Relaxed structures: CaAu2SiSe4

In CaAu2SiSe4, a fraction x of the Au atoms was replaced by Cu. Every composition used one cell of 8 atoms with 2 of these sites, and the atoms and the lattice relaxed.

CaAu2SiSe4 (I222), relaxed in PBEsol (our DFT code):
{"group": "I222", "cell": {"a": 6.466, "b": 7.094, "c": 8.645}, "sites": [["Au", "4h", 0, 0.2092, 0.5], ["Ca", "2a", 0, 0, 0], ["Se", "8k", 0.1937, 0.3119, 0.1629], ["Si", "2d", 0, 0.5, 0]]}

CaAu2SiSe4 (I222), relaxed in SOGGA (VASP):
{"group": "I222", "cell": {"a": 6.441, "b": 7.08, "c": 8.47}, "sites": [["Au", "4h", 0, 0.2079, 0.5], ["Ca", "2a", 0, 0, 0], ["Se", "8k", 0.1941, 0.313, 0.1672], ["Si", "2d", 0, 0.5, 0]]}

CaAu2SiSe4 (I222), relaxed in PBEsol+D3(BJ) (GPAW):
{"group": "I222", "cell": {"a": 6.443, "b": 6.908, "c": 8.277}, "sites": [["Au", "4h", 0, 0.2176, 0.5], ["Ca", "2a", 0, 0, 0], ["Se", "8k", 0.1935, 0.3118, 0.1729], ["Si", "2d", 0, 0.5, 0]]}

CaCuAuSiSe4 (C2), unstable to distortion according to a learned potential, relaxed in SOGGA (VASP):
{"group": "C2", "cell": {"a": 9.32, "b": 7.599, "c": 6.738, "beta": 132.44}, "sites": [["Au", "2b", 0, 0.6673, 0.5], ["Ca", "2a", 0, 0.0027, 0], ["Cu", "2b", 0, 0.3188, 0.5], ["Se", "4c", 0.1824, 0.3282, 0.9688], ["Se", "4c", 0.2012, 0.6754, 0.3821], ["Si", "2a", 0, 0.5038, 0]]}

CaCuAuSiSe4 (C2), unstable to distortion according to a learned potential, relaxed in PBEsol+D3(BJ) (GPAW) (doubtful: it relaxed to a cell whose proportions differ from the given one's by over 8%):
{"group": "C2", "cell": {"a": 9.269, "b": 7.473, "c": 6.708, "beta": 133.04}, "sites": [["Au", "2b", 0, 0.828, 0.5], ["Ca", "2a", 0, 0.9973, 0], ["Cu", "2b", 0, 0.1821, 0.5], ["Se", "4c", 0.1804, 0.3263, 0.389], ["Se", "4c", 0.2115, 0.6717, 0.0237], ["Si", "2a", 0, 0.4966, 0]]}

CaCu2SiSe4 (I222), unstable to distortion according to a learned potential, relaxed in SOGGA (VASP):
{"group": "I222", "cell": {"a": 6.531, "b": 6.623, "c": 7.644}, "sites": [["Ca", "2a", 0, 0, 0], ["Cu", "4j", 0, 0.5, 0.1743], ["Se", "8k", 0.2016, 0.2017, 0.6704], ["Si", "2c", 0, 0, 0.5]]}

CaCu2SiSe4 (I222), unstable to distortion according to a learned potential, relaxed in PBEsol+D3(BJ) (GPAW):
{"group": "I222", "cell": {"a": 6.491, "b": 6.558, "c": 7.494}, "sites": [["Ca", "2a", 0, 0, 0], ["Cu", "4j", 0, 0.5, 0.3224], ["Se", "8k", 0.2065, 0.2004, 0.3291], ["Si", "2c", 0, 0, 0.5]]}

CaCu2SiSe4 (I222), unstable to distortion according to a learned potential, relaxed in r2SCAN (our DFT code):
{"group": "I222", "cell": {"a": 6.546, "b": 6.978, "c": 7.746}, "sites": [["Ca", "2a", 0, 0, 0], ["Cu", "4j", 0, 0.5, 0.1712], ["Se", "8k", 0.2029, 0.1884, 0.6693], ["Si", "2c", 0, 0, 0.5]]}
